Relaxed point defects in In5As3Se3 (Cm)

Each is one defect in a periodic cell, named by the atoms that it adds and removes. Nearby atoms may have rearranged, and its site needn't be the most stable one. Unless it was free, the lattice is the bulk crystal's, which may come from another functional.

One interstitial As atom (As16In25Se15, charge -3), loosely relaxed in r2SCAN:
56
Lattice="-9.8462 0 6.8519 -8.6311 6.3955 -6.8704 -8.6311 -6.3955 -6.8704" pbc="T T T"
As -17.304 0.011 -11.385
In -14.994 0.067 -10.208
Se -11.266 -2.266 -7.726
Se -22.2 -0.067 -7.704
Se -10.973 2.106 -7.665
Se -18.282 -2.048 -7.584
Se -14.597 0.131 -7.61
Se -18.606 1.969 -7.56
In -12.301 4.252 -6.93
In -12.473 -4.376 -6.802
In -8.821 -2.563 -6.796
In -15.809 -2 -6.804
In -16.011 2.245 -6.25
As -12.361 -0.056 -4.728
As -19.714 0.004 -4.692
As -12.312 4.276 -4.31
As -12.352 -4.327 -4.176
As -8.654 -2.241 -4.194
As -15.995 -2.12 -4.182
As -23.466 -2.019 -4.236
As -8.685 2.145 -4.233
As -23.401 2.157 -4.207
In -20.902 -2.045 -3.593
In -10.023 -0.049 -3.601
In -17.11 -4.423 -3.493
In -13.468 -2.039 -3.463
In -6.077 -1.946 -3.52
In -20.861 2.007 -3.47
In -13.345 1.987 -3.46
In -6.15 2.12 -3.499
In -9.808 4.353 -3.392
In -9.821 -4.42 -3.295
In -17.505 -0.088 -3.326
In -17.26 4.484 -3.229
As -15.997 2.123 -3.053
Se -12.796 2.605 -0.997
Se -6.126 -2.111 -0.894
Se -9.569 -0.222 -0.93
Se -2.465 0.04 -0.925
Se -17.186 -4.532 -0.828
Se -13.567 -2.027 -0.787
Se -6.302 2.048 -0.801
Se -17.704 -0.392 -0.744
Se -17.767 5.028 -0.698
As -15.675 1.82 -0.568
In -11.051 -2.197 0.044
In -10.607 1.985 0.04
In -18.229 2.412 -0.039
In -15.222 4.345 -0.012
In -14.712 -4.279 0.052
As -14.903 0.113 2.079
As -7.447 -0.096 2.165
As -11.013 2.085 2.641
As -11.102 -2.11 2.655
In -12.583 0.018 3.25
In -5.154 -0.063 3.374

One interstitial As atom (As16In25Se15, charge +2, atomic moments summing to 0.5 μB), loosely relaxed in r2SCAN:
56
Lattice="-9.8462 0 6.8519 -8.6311 6.3955 -6.8704 -8.6311 -6.3955 -6.8704" pbc="T T T"
As -17.253 0.001 -11.588
In -14.982 0.002 -10.377
Se -22.188 0.003 -7.756
Se -18.346 -2.395 -7.7
Se -11.085 -2.039 -7.695
Se -14.665 -0.002 -7.729
Se -11.086 2.04 -7.691
Se -18.348 2.386 -7.7
In -12.235 -4.267 -6.814
In -15.83 -2.162 -6.774
In -8.589 -2.125 -6.822
As -19.131 -0.007 -6.792
In -8.588 2.122 -6.823
In -15.831 2.157 -6.778
In -12.238 4.27 -6.811
As -12.337 0.002 -4.739
As -19.635 0 -4.358
As -12.287 -4.277 -4.193
As -15.935 -2.161 -4.18
As -23.413 -2.117 -4.23
As -8.593 -2.106 -4.202
As -23.415 2.123 -4.228
As -8.593 2.108 -4.202
As -15.934 2.162 -4.185
As -12.29 4.282 -4.188
In -9.746 -4.377 -3.565
In -9.75 4.377 -3.57
In -17.116 -4.413 -3.485
In -20.916 -2.163 -3.502
In -13.391 -2.004 -3.483
In -6.055 -1.988 -3.484
In -10.056 0 -3.54
In -13.391 2.003 -3.481
In -6.053 1.994 -3.484
In -20.919 2.161 -3.499
In -17.117 4.41 -3.488
In -17.191 0.001 -3.442
Se -9.763 -0.001 -0.865
Se -17.276 -4.344 -0.821
Se -13.601 -2.037 -0.816
Se -6.093 -2.033 -0.806
Se -17.094 -0.003 -0.801
Se -2.292 0 -0.795
Se -13.603 2.037 -0.813
Se -6.091 2.028 -0.804
Se -17.273 4.339 -0.825
In -14.796 -4.235 0.033
In -14.794 4.238 0.032
In -11.16 -1.977 0.106
In -11.16 1.974 0.108
As -7.41 0.001 2.108
As -14.768 0.003 2.154
As -11.035 -2.069 2.692
As -11.035 2.066 2.694
In -5.118 0.004 3.296
In -12.528 -0.001 3.429

One interstitial As atom (As16In25Se15, charge -2, atomic moments summing to 0.6 μB), loosely relaxed in r2SCAN:
56
Lattice="-9.8462 0 6.8519 -8.6311 6.3955 -6.8704 -8.6311 -6.3955 -6.8704" pbc="T T T"
As -17.307 0.038 -11.413
In -15.024 0.079 -10.192
Se -11.211 -2.187 -7.698
Se -22.259 -0.141 -7.675
Se -11.06 2.115 -7.656
Se -18.358 -2.089 -7.63
Se -14.693 0.107 -7.586
Se -18.576 1.994 -7.543
In -12.301 4.329 -6.973
In -12.412 -4.316 -6.769
In -8.757 -2.433 -6.752
In -15.886 -2.053 -6.802
In -16.009 2.286 -6.293
As -12.332 -0.122 -4.791
As -19.722 0.009 -4.688
As -12.28 4.324 -4.365
As -16.023 -2.14 -4.177
As -23.416 2.141 -4.199
As -8.642 2.127 -4.226
As -12.357 -4.324 -4.139
As -8.651 -2.21 -4.149
As -23.474 -2.033 -4.144
In -13.334 2.005 -3.733
In -10.039 -0.03 -3.576
In -17.147 -4.443 -3.482
In -20.893 -2.026 -3.55
In -13.493 -2.038 -3.453
In -6.072 -1.959 -3.508
In -20.88 1.999 -3.46
In -17.477 -0.057 -3.386
In -6.118 2.079 -3.44
In -9.778 4.357 -3.445
In -9.825 -4.411 -3.286
In -17.215 4.426 -3.276
As -15.907 2.09 -3.099
Se -12.875 2.755 -1.188
Se -6.146 -2.048 -0.89
Se -9.699 -0.166 -0.897
Se -2.406 0.089 -0.916
Se -17.251 -4.508 -0.814
Se -13.609 -2.081 -0.774
Se -6.262 2.031 -0.757
Se -17.556 -0.233 -0.737
Se -17.714 4.872 -0.701
As -15.243 1.687 -0.632
In -18.304 2.315 -0.034
In -14.759 -4.341 0.054
In -11.098 -2.21 0.066
In -10.77 2.01 0.073
In -15.256 4.259 0.122
As -14.875 0.098 2.097
As -7.452 -0.094 2.169
As -11.089 -2.131 2.681
As -11.061 2.092 2.66
In -12.566 -0.004 3.28
In -5.165 -0.069 3.396

One interstitial In atom (As15In26Se15, charge +3), loosely relaxed in r2SCAN:
56
Lattice="-9.8462 0 6.8519 -8.6311 6.3955 -6.8704 -8.6311 -6.3955 -6.8704" pbc="T T T"
As -17.335 0.035 -11.557
In -15.066 0.046 -10.339
Se -11.122 -2.042 -7.651
Se -22.114 0.031 -7.71
Se -14.735 0.035 -7.694
Se -18.546 -2.021 -7.644
Se -18.557 2.08 -7.638
Se -11.125 2.09 -7.642
In -12.335 -4.233 -6.775
In -8.67 -2.233 -6.755
In -16.039 -2.081 -6.806
In -16.046 2.145 -6.81
In -8.67 2.289 -6.753
In -12.334 4.292 -6.779
As -12.336 0.034 -4.827
As -19.8 0.036 -4.725
As -12.357 -4.252 -4.152
As -16.042 -2.089 -4.187
As -8.681 -2.101 -4.163
As -23.404 -2.045 -4.172
As -23.402 2.128 -4.172
As -16.039 2.156 -4.193
As -8.679 2.168 -4.162
As -12.353 4.318 -4.157
In -13.49 -1.947 -3.649
In -17.469 0.033 -3.644
In -13.487 2.016 -3.647
In -17.148 -4.372 -3.494
In -20.861 -1.963 -3.463
In -10.107 0.034 -3.531
In -20.86 2.026 -3.454
In -17.153 4.432 -3.501
In -9.823 -4.38 -3.444
In -6.205 -2.15 -3.378
In -6.203 2.233 -3.376
In -9.819 4.446 -3.447
Se -13.541 -2.083 -0.861
Se -17.283 0.026 -0.862
Se -9.75 0.029 -0.88
Se -13.537 2.143 -0.859
Se -17.289 -4.358 -0.816
Se -17.285 4.406 -0.822
Se -6.213 -2.033 -0.744
Se -2.372 0.03 -0.731
Se -6.215 2.094 -0.742
In -14.844 -4.318 0.104
In -10.97 -2.071 0.101
In -10.964 2.132 0.095
In -14.844 4.379 0.105
In -14.811 0.031 0.169
As -7.45 0.032 2.12
As -11.073 -2.116 2.697
As -14.811 0.042 2.731
As -11.068 2.184 2.691
In -5.192 0.03 3.36
In -12.31 0.036 3.486

One interstitial In atom (As15In26Se15, charge +1), loosely relaxed in r2SCAN:
56
Lattice="-9.8462 0 6.8519 -8.6311 6.3955 -6.8704 -8.6311 -6.3955 -6.8704" pbc="T T T"
As -17.351 -0.001 -11.642
In -15.036 0.001 -10.512
Se -10.908 -2.29 -7.766
Se -15.095 0.011 -7.776
Se -18.6 -2.09 -7.721
Se -21.973 -0.001 -7.72
Se -18.611 2.092 -7.711
Se -10.923 2.282 -7.748
In -12.361 -0.013 -7.085
In -12.347 -4.343 -6.817
In -16.148 -2.243 -6.81
In -16.155 2.259 -6.809
In -12.355 4.352 -6.825
As -19.715 0.001 -4.792
As -12.349 -0.002 -4.366
As -12.321 -4.286 -4.211
As -23.407 -2.108 -4.214
As -16.056 -2.137 -4.209
As -8.595 -2.145 -4.223
As -23.4 2.106 -4.219
As -16.055 2.134 -4.209
As -8.593 2.139 -4.223
As -12.321 4.28 -4.218
In -20.847 -2.015 -3.635
In -20.843 2.013 -3.621
In -17.183 -4.42 -3.493
In -9.78 -4.393 -3.507
In -6.064 -2.018 -3.497
In -17.465 -0.002 -3.532
In -9.91 -0.003 -3.478
In -6.061 2.008 -3.488
In -17.187 4.412 -3.496
In -9.781 4.385 -3.517
In -13.556 -2.121 -3.443
In -13.553 2.116 -3.445
Se -17.059 0.002 -0.892
Se -2.367 0.004 -0.864
Se -17.197 -4.432 -0.816
Se -13.641 -2.038 -0.783
Se -6.209 -2.033 -0.825
Se -9.71 -0.002 -0.822
Se -13.632 2.047 -0.788
Se -6.202 2.044 -0.817
Se -17.207 4.426 -0.82
In -14.708 -4.313 0.028
In -18.256 -2.174 0.023
In -11.116 -2.08 0.006
In -11.107 2.085 0.003
In -18.263 2.169 0.023
In -14.715 4.315 0.032
As -14.827 -0.001 2.142
As -7.409 -0.004 2.156
As -11.086 -2.097 2.621
As -11.08 2.096 2.62
In -12.537 0.002 3.329
In -5.132 -0.005 3.375

One interstitial In atom (As15In26Se15, charge +2, atomic moments summing to 0.6 μB), relaxed in r2SCAN:
56
Lattice="-9.8462 0 6.8519 -8.6311 6.3955 -6.8704 -8.6311 -6.3955 -6.8704" pbc="T T T"
As -17.321 0.032 -11.54
In -15.047 0.038 -10.327
Se -11.164 -2.047 -7.658
Se -22.095 0.034 -7.709
Se -14.694 0.036 -7.678
Se -11.168 2.102 -7.652
Se -18.525 -1.991 -7.642
Se -18.524 2.051 -7.637
In -12.346 -4.253 -6.798
In -8.711 -2.227 -6.761
In -16.026 -2.064 -6.793
In -16.026 2.136 -6.793
In -8.711 2.29 -6.759
In -12.349 4.311 -6.798
As -12.335 0.035 -4.793
As -19.808 0.033 -4.726
As -12.351 -4.256 -4.178
As -23.415 -2.06 -4.18
As -16.043 -2.082 -4.173
As -8.676 -2.106 -4.164
As -23.412 2.131 -4.179
As -16.036 2.146 -4.175
As -8.677 2.169 -4.162
As -12.351 4.323 -4.18
In -13.486 -1.962 -3.626
In -17.488 0.032 -3.613
In -13.479 2.028 -3.614
In -17.159 -4.363 -3.474
In -20.874 -1.97 -3.471
In -10.094 0.029 -3.516
In -20.872 2.031 -3.464
In -17.159 4.421 -3.478
In -9.822 -4.38 -3.442
In -6.191 -2.129 -3.377
In -6.195 2.204 -3.369
In -9.823 4.442 -3.446
Se -13.478 -2.167 -0.869
Se -17.397 0.033 -0.855
Se -9.726 0.029 -0.865
Se -13.477 2.233 -0.859
Se -17.296 -4.349 -0.8
Se -17.299 4.41 -0.803
Se -6.239 -2.024 -0.735
Se -2.349 0.027 -0.743
Se -6.239 2.094 -0.729
In -14.825 -4.321 0.089
In -10.95 -2.097 0.086
In -14.806 0.032 0.057
In -10.944 2.156 0.083
In -14.83 4.389 0.089
As -7.454 0.032 2.157
As -11.071 -2.113 2.688
As -14.817 0.04 2.68
As -11.069 2.178 2.685
In -5.179 0.034 3.371
In -12.337 0.033 3.469

Se in place of one In atom (As15In24Se16, charge +3), loosely relaxed in r2SCAN:
55
Lattice="-9.8462 0 6.8519 -8.6311 6.3955 -6.8704 -8.6311 -6.3955 -6.8704" pbc="T T T"
As -16.983 0.003 -11.535
Se -14.854 0.012 -10.281
Se -22.085 0.004 -7.803
Se -11.082 -2.06 -7.686
Se -11.079 2.05 -7.69
Se -18.296 -1.993 -7.639
Se -18.291 2.002 -7.642
In -12.232 -4.287 -6.858
In -12.223 4.277 -6.852
Se -14.021 -0.009 -6.753
In -15.826 -2.14 -6.602
In -15.816 2.128 -6.616
As -19.744 -0.002 -4.771
As -12.814 -0.004 -4.509
As -8.711 -2.136 -4.281
As -8.711 2.145 -4.281
As -12.239 -4.355 -4.229
As -23.487 -2.044 -4.24
As -23.477 2.065 -4.249
As -12.242 4.338 -4.219
As -16.152 2.201 -4.052
As -16.147 -2.206 -4.039
In -10.164 0.005 -3.834
In -17.307 -4.483 -3.476
In -20.856 -1.961 -3.492
In -17.504 -0.001 -3.456
In -20.852 1.961 -3.497
In -17.314 4.475 -3.475
In -9.694 -4.415 -3.429
In -13.632 -2.281 -3.396
In -6.219 -1.987 -3.424
In -6.219 2 -3.422
In -13.644 2.265 -3.385
In -9.698 4.421 -3.424
Se -9.998 0.011 -1.137
Se -2.308 -0.002 -0.89
Se -17.323 -4.425 -0.796
Se -13.535 -2.135 -0.765
Se -6.112 -2.095 -0.766
Se -17.105 -0.004 -0.83
Se -6.124 2.085 -0.764
Se -13.55 2.151 -0.75
Se -17.334 4.418 -0.8
In -14.813 -4.338 -0.048
In -18.419 -2.158 -0.041
In -10.98 -2.188 -0.002
In -18.416 2.146 -0.042
In -10.993 2.201 0.001
In -14.827 4.359 -0.044
As -7.516 -0.007 2.089
As -14.922 0.008 2.159
As -11.193 -2.116 2.608
As -11.187 2.122 2.612
In -12.608 0.005 3.307
In -5.195 -0.005 3.263

Se in place of one In atom (As15In24Se16, charge +1), relaxed in r2SCAN:
55
Lattice="-9.8462 0 6.8519 -8.6311 6.3955 -6.8704 -8.6311 -6.3955 -6.8704" pbc="T T T"
As -17.07 0.003 -11.591
Se -14.888 0.011 -10.406
Se -18.488 -2.056 -7.666
Se -11.13 -2.053 -7.657
Se -22.101 0.004 -7.749
Se -18.484 2.048 -7.665
Se -11.132 2.046 -7.655
Se -14.646 -0.022 -7.358
In -12.304 -4.272 -6.818
In -8.628 -2.113 -6.802
In -8.627 2.099 -6.806
In -12.299 4.268 -6.807
In -16.018 -2.117 -6.72
In -16.005 2.093 -6.733
As -19.734 -0.001 -4.719
As -12.34 0.024 -4.739
As -23.466 -2.097 -4.285
As -23.441 2.114 -4.301
As -12.253 -4.297 -4.2
As -8.644 -2.091 -4.182
As -8.653 2.097 -4.186
As -12.251 4.324 -4.188
As -16.027 -2.159 -4.112
As -16.021 2.152 -4.126
In -17.217 -4.4 -3.452
In -9.695 -4.38 -3.465
In -20.874 -1.967 -3.473
In -13.447 -2.008 -3.526
In -17.439 -0.002 -3.494
In -20.865 1.963 -3.468
In -13.446 2.037 -3.505
In -17.219 4.39 -3.465
In -9.694 4.385 -3.459
In -6.134 -1.996 -3.425
In -10.115 -0.003 -3.445
In -6.153 1.992 -3.416
Se -17.318 -4.354 -0.769
Se -13.558 -2.056 -0.835
Se -6.172 -2.098 -0.768
Se -17.157 -0.006 -0.829
Se -9.781 0 -0.8
Se -2.366 -0.001 -0.825
Se -13.572 2.069 -0.815
Se -6.182 2.074 -0.76
Se -17.324 4.337 -0.784
In -14.79 -4.263 -0.073
In -14.803 4.282 -0.064
In -11.073 -2.148 0.056
In -11.078 2.145 0.055
As -14.832 0.007 2.185
As -7.476 -0.002 2.183
As -11.138 -2.137 2.676
As -11.131 2.142 2.673
In -5.145 0.014 3.318
In -12.533 0.004 3.367

As in place of one In atom (As16In24Se15, charge +2), relaxed in r2SCAN:
55
Lattice="-9.8462 0 6.8519 -8.6311 6.3955 -6.8704 -8.6311 -6.3955 -6.8704" pbc="T T T"
As -17.424 0.204 -11.431
In -14.989 0.045 -10.362
Se -18.54 2.087 -7.859
Se -11.107 -2.048 -7.683
Se -22.069 -0.011 -7.658
Se -14.709 -0.017 -7.715
Se -11.11 2.049 -7.655
Se -18.473 -2.063 -7.638
In -12.2 -4.287 -6.863
In -8.625 -2.183 -6.854
In -15.972 -2.156 -6.782
In -15.987 2.101 -6.822
In -8.613 2.12 -6.793
In -12.305 4.254 -6.817
As -19.715 -0.001 -4.723
As -12.375 0.005 -4.728
As -12.188 -4.273 -4.162
As -8.671 -2.171 -4.166
As -23.462 -2.115 -4.197
As -15.983 -2.142 -4.166
As -23.359 2.108 -4.204
As -16.068 2.121 -4.2
As -8.615 2.151 -4.165
As -12.332 4.256 -4.197
In -17.184 -4.391 -3.476
As -9.816 -4.264 -3.472
In -20.891 -1.998 -3.535
In -17.451 -0.031 -3.474
In -10.132 0.056 -3.464
In -20.808 1.99 -3.474
In -13.514 1.996 -3.493
In -17.142 4.43 -3.477
In -6.054 -2.077 -3.416
In -13.446 -1.969 -3.443
In -6.078 1.995 -3.414
In -9.833 4.387 -3.426
Se -2.348 -0.046 -0.868
Se -17.265 -4.381 -0.792
Se -13.591 -2.054 -0.789
Se -6.197 -2.067 -0.764
Se -17.165 -0.033 -0.794
Se -9.758 0.008 -0.831
Se -13.573 2.056 -0.811
Se -17.274 4.336 -0.785
Se -6.103 2.038 -0.725
In -14.765 -4.276 0.05
In -11.106 -2.077 0.056
In -11.078 2.137 0.063
In -14.775 4.248 0.052
As -14.907 -0.029 2.167
As -7.355 0.042 2.185
As -11.054 -2.124 2.664
As -11.111 2.108 2.677
In -12.567 -0.03 3.309
In -5.092 -0.047 3.448

In in place of one Se atom (As15In26Se14, charge +1), relaxed in r2SCAN:
55
Lattice="-9.8462 0 6.8519 -8.6311 6.3955 -6.8704 -8.6311 -6.3955 -6.8704" pbc="T T T"
As -17.212 0.067 -11.475
As -13.716 -1.901 -10.865
In -15.123 0.336 -9.913
Se -11.162 -2.177 -7.686
Se -22.182 0.036 -7.688
Se -11.187 1.992 -7.691
Se -18.459 2.096 -7.725
Se -18.257 -2.072 -7.65
In -15.771 1.887 -7.339
In -8.642 2.113 -6.864
In -12.337 -4.457 -6.812
In -8.583 -2.068 -6.802
In -12.34 4.241 -6.815
In -15.79 -2.426 -6.718
In -13.393 -0.665 -6.722
As -19.8 0.019 -4.784
As -15.998 2.02 -4.577
As -12.404 0.016 -4.318
As -8.606 2.182 -4.253
As -12.378 -4.277 -4.205
As -8.598 -2.11 -4.199
As -23.424 2.202 -4.176
As -12.304 4.303 -4.184
As -16.081 -2.207 -4.118
In -17.476 0.008 -3.657
In -17.124 4.259 -3.665
In -20.959 -1.959 -3.58
In -20.881 2.033 -3.554
In -9.851 -4.357 -3.5
In -6.022 -1.886 -3.488
In -9.915 0.035 -3.524
In -6.047 2.084 -3.512
In -9.748 4.442 -3.467
In -17.24 -4.475 -3.408
In -13.635 2.161 -3.441
In -13.583 -2.106 -3.34
Se -17.201 0.015 -0.965
Se -17.289 4.258 -0.961
Se -9.835 0.041 -0.862
Se -6.174 -2.014 -0.816
Se -2.314 -0.084 -0.846
Se -6.173 1.756 -0.844
Se -13.578 2.239 -0.76
Se -17.354 -4.344 -0.741
Se -13.589 -2.057 -0.717
In -11.045 -2.148 0.036
In -11.05 2.214 0.048
In -14.842 -4.257 0.092
In -14.902 4.392 0.184
As -14.789 0.097 2.084
As -7.45 -0.005 2.157
As -11.069 -2.108 2.651
As -11.12 2.166 2.673
In -12.518 0.016 3.325
In -5.175 -0.011 3.382

In in place of one Se atom (As15In26Se14, charge +3), relaxed in r2SCAN:
55
Lattice="-9.8462 0 6.8519 -8.6311 6.3955 -6.8704 -8.6311 -6.3955 -6.8704" pbc="T T T"
As -17.254 -0.07 -11.691
In -14.991 0.012 -10.461
Se -14.62 -0.118 -7.808
Se -18.429 -2.06 -7.74
Se -11.109 -2.034 -7.653
Se -22.123 0.045 -7.743
Se -11.086 2.083 -7.638
In -19.262 0.691 -7.188
In -12.311 -4.24 -6.819
In -15.929 -2.184 -6.795
In -8.614 -2.144 -6.773
In -8.568 2.116 -6.817
In -12.249 4.304 -6.796
In -15.447 2.002 -6.632
As -12.36 0.051 -4.758
As -19.726 0.028 -4.506
As -12.37 -4.247 -4.194
As -23.401 -2.117 -4.214
As -16.004 -2.133 -4.198
As -23.413 2.144 -4.197
As -8.597 2.072 -4.196
As -12.306 4.3 -4.179
As -8.635 -2.148 -4.118
As -15.99 2.111 -4.123
In -9.811 -4.467 -3.745
In -9.752 4.335 -3.597
In -17.131 -4.398 -3.46
In -20.894 -2.079 -3.472
In -13.461 -1.945 -3.544
In -10.093 -0.009 -3.533
In -6.065 2.012 -3.471
In -17.128 4.425 -3.542
In -6.082 -1.999 -3.444
In -17.377 -0.035 -3.432
In -13.402 2.026 -3.441
In -20.913 2.071 -3.437
Se -13.719 -2.006 -0.865
Se -17.217 4.311 -0.858
Se -17.286 -4.363 -0.794
Se -6.152 -2.094 -0.755
Se -17.118 -0.034 -0.793
Se -9.823 0.025 -0.84
Se -2.342 0.039 -0.799
Se -6.17 2.006 -0.799
Se -13.54 2.058 -0.784
In -14.819 -4.223 0.073
In -11.078 2.193 0.101
In -14.75 4.233 0.055
In -11.442 -1.676 0.247
As -7.422 0.031 2.105
As -14.811 -0.005 2.181
As -11.084 -2.092 2.75
As -11.043 2.123 2.7
In -5.141 0.006 3.302
In -12.553 0.057 3.427

In in place of one Se atom (As15In26Se14, charge -1), relaxed in r2SCAN:
55
Lattice="-9.8462 0 6.8519 -8.6311 6.3955 -6.8704 -8.6311 -6.3955 -6.8704" pbc="T T T"
As -17.215 -0.073 -11.669
In -14.985 -0.02 -10.349
Se -11.092 -2.048 -7.763
Se -22.13 0.084 -7.759
Se -18.441 -2.098 -7.733
Se -14.512 -0.148 -7.707
Se -11.107 2.076 -7.658
In -18.744 1.733 -7.41
In -12.374 -4.199 -6.846
In -15.948 -2.168 -6.846
In -8.607 2.108 -6.806
In -12.342 4.268 -6.797
In -8.667 -2.177 -6.72
In -16.03 1.856 -6.748
As -19.634 0.197 -4.753
As -12.334 -0.004 -4.651
As -12.306 -4.225 -4.248
As -23.356 -2.1 -4.243
As -16.016 -2.121 -4.223
As -8.622 2.02 -4.194
As -23.394 2.117 -4.186
As -12.276 4.313 -4.178
As -8.678 -2.312 -4.085
As -15.871 2.121 -4.109
In -20.796 -1.921 -3.623
In -9.702 4.334 -3.568
In -17.146 -4.385 -3.465
In -10.047 -0.132 -3.45
In -17.358 0.052 -3.487
In -6.065 2.023 -3.524
In -20.841 2.159 -3.484
In -17.142 4.348 -3.525
In -13.488 -2.003 -3.443
In -6.13 -2.04 -3.402
In -13.361 2.033 -3.419
In -9.838 -4.691 -3.331
Se -6.222 1.997 -0.855
Se -17.318 -4.368 -0.791
Se -13.823 -1.932 -0.78
Se -9.89 -0.124 -0.782
Se -17.209 -0.047 -0.818
Se -2.427 0.045 -0.766
Se -13.504 2.113 -0.754
Se -17.245 4.304 -0.833
Se -6.198 -2.241 -0.737
In -14.746 4.312 0.02
In -14.833 -4.212 0.066
In -11.331 -2.254 0.134
In -11.006 2.098 0.067
As -14.824 -0.042 2.216
As -7.436 0.003 2.161
As -11.09 -1.966 2.749
As -11.049 2.172 2.676
In -5.118 0.067 3.29
In -12.547 0.092 3.439

In in place of one Se atom (As15In26Se14, charge -3), relaxed in r2SCAN:
55
Lattice="-9.8462 0 6.8519 -8.6311 6.3955 -6.8704 -8.6311 -6.3955 -6.8704" pbc="T T T"
As -17.292 -0.003 -11.451
In -15.18 -0.018 -9.791
Se -11.049 -2.198 -7.667
Se -18.492 -2.134 -7.661
Se -22.104 -0.021 -7.69
Se -11.032 2.186 -7.679
Se -18.489 2.135 -7.647
In -13.336 0.018 -7.445
In -15.749 -1.811 -7.15
In -15.744 1.811 -7.104
In -12.376 -4.35 -6.793
In -8.561 -2.169 -6.754
In -8.551 2.145 -6.75
In -12.368 4.334 -6.805
As -19.791 -0.011 -4.661
As -12.369 -0.021 -4.583
As -16.073 -2.119 -4.385
As -16.09 2.121 -4.345
As -12.373 -4.281 -4.176
As -23.516 -2.044 -4.152
As -12.379 4.242 -4.189
As -8.617 -2.15 -4.147
As -23.529 2.012 -4.147
As -8.612 2.139 -4.144
In -17.441 -0.011 -3.564
In -17.17 -4.325 -3.503
In -20.96 -2.038 -3.536
In -13.619 -2.038 -3.505
In -10.023 -0.003 -3.476
In -20.966 2.017 -3.549
In -13.621 2 -3.506
In -17.184 4.328 -3.476
In -9.838 -4.413 -3.417
In -6.031 -2.037 -3.44
In -6.023 2.01 -3.432
In -9.85 4.401 -3.436
Se -17.209 -0.014 -0.866
Se -17.222 -4.336 -0.811
Se -13.59 -2.03 -0.836
Se -6.18 -1.965 -0.787
Se -9.741 -0.001 -0.797
Se -2.343 -0.003 -0.825
Se -13.58 1.999 -0.837
Se -6.195 1.959 -0.776
Se -17.226 4.33 -0.784
In -11.088 -2.123 0.031
In -11.08 2.124 0.028
In -14.733 -4.251 0.116
In -14.727 4.215 0.115
As -14.836 -0.012 2.152
As -7.47 -0.008 2.227
As -11.11 -2.125 2.66
As -11.101 2.114 2.656
In -12.54 -0.004 3.345
In -5.169 -0.02 3.401

In in place of one Se atom (As15In26Se14, charge +2, atomic moments summing to 0.6 μB), loosely relaxed in r2SCAN:
55
Lattice="-9.8462 0 6.8519 -8.6311 6.3955 -6.8704 -8.6311 -6.3955 -6.8704" pbc="T T T"
As -17.205 0.019 -11.381
In -15.031 0.266 -9.974
Se -11.147 -2.151 -7.706
Se -22.177 0.017 -7.7
Se -11.243 1.955 -7.676
Se -18.494 2.072 -7.701
Se -18.316 -2.08 -7.644
In -15.866 2.014 -7.19
In -12.313 -4.413 -6.806
In -15.826 -2.351 -6.754
In -8.573 -2.094 -6.818
In -13.209 -0.371 -6.84
In -8.654 2.073 -6.849
In -12.353 4.255 -6.801
As -19.793 0.012 -4.799
As -16.012 2.056 -4.482
As -12.391 0.005 -4.313
As -12.368 -4.294 -4.201
As -16.045 -2.155 -4.161
As -8.61 -2.145 -4.213
As -8.615 2.149 -4.244
As -23.412 2.211 -4.166
As -12.319 4.289 -4.18
As -23.521 -1.943 -4.078
In -20.932 -1.979 -3.602
In -17.488 0.016 -3.642
In -17.148 4.313 -3.616
In -17.214 -4.445 -3.477
In -9.856 -4.377 -3.475
In -6.055 -1.886 -3.507
In -9.909 0 -3.513
In -20.874 2.008 -3.55
In -6.049 2.077 -3.549
In -13.557 -2.12 -3.352
In -13.618 2.139 -3.417
In -9.782 4.38 -3.443
Se -17.196 0.003 -0.959
Se -9.842 0.011 -0.855
Se -6.14 1.872 -0.869
Se -17.331 4.254 -0.925
Se -17.338 -4.345 -0.802
Se -6.188 -1.981 -0.829
Se -2.322 -0.078 -0.825
Se -13.597 2.197 -0.752
Se -13.602 -2.086 -0.724
In -14.849 -4.291 0.087
In -11.073 -2.151 0.064
In -11.068 2.176 0.052
In -14.903 4.369 0.134
As -7.441 -0.01 2.129
As -14.779 0.079 2.077
As -11.083 -2.119 2.679
As -11.113 2.143 2.673
In -12.522 0.007 3.345
In -5.18 -0.017 3.375

In in place of one Se atom (As15In26Se14, charge -2, atomic moments summing to 0.6 μB), relaxed in r2SCAN:
55
Lattice="-9.8462 0 6.8519 -8.6311 6.3955 -6.8704 -8.6311 -6.3955 -6.8704" pbc="T T T"
As -17.261 -0.006 -11.413
In -15.269 0.014 -9.631
Se -18.502 -2.156 -7.667
Se -11.06 -2.192 -7.664
Se -22.129 -0.007 -7.678
Se -18.499 2.146 -7.67
Se -11.04 2.165 -7.675
In -15.746 -1.908 -7.235
In -13.147 -0.013 -7.176
In -15.746 1.901 -7.241
In -12.376 -4.367 -6.784
In -8.544 -2.141 -6.781
In -8.531 2.124 -6.783
In -12.354 4.331 -6.793
As -19.804 -0.012 -4.696
As -16.044 -2.112 -4.46
As -16.041 2.084 -4.468
As -12.344 -0.009 -4.412
As -12.375 -4.276 -4.171
As -8.592 -2.151 -4.171
As -8.589 2.144 -4.173
As -12.373 4.252 -4.179
As -23.55 -1.994 -4.064
As -23.543 1.984 -4.093
In -17.163 -4.322 -3.568
In -17.436 -0.015 -3.648
In -20.965 2.006 -3.554
In -17.162 4.294 -3.576
In -13.634 -2.064 -3.46
In -20.969 -2.023 -3.541
In -6.002 -2.027 -3.469
In -9.944 -0.002 -3.454
In -13.631 2.046 -3.454
In -9.844 -4.402 -3.439
In -6.008 2.01 -3.441
In -9.846 4.391 -3.433
Se -17.251 -4.321 -0.865
Se -17.193 -0.014 -0.937
Se -17.242 4.3 -0.869
Se -13.651 -2.084 -0.791
Se -6.16 -1.939 -0.807
Se -9.794 -0.002 -0.779
Se -2.324 -0.008 -0.805
Se -6.188 1.905 -0.785
Se -13.658 2.074 -0.783
In -11.132 -2.137 0.029
In -11.138 2.13 0.028
In -14.806 -4.3 0.155
In -14.805 4.296 0.176
As -14.792 0.002 2.14
As -7.445 -0.012 2.183
As -11.11 -2.141 2.656
As -11.109 2.129 2.657
In -12.51 -0.004 3.363
In -5.17 -0.013 3.405
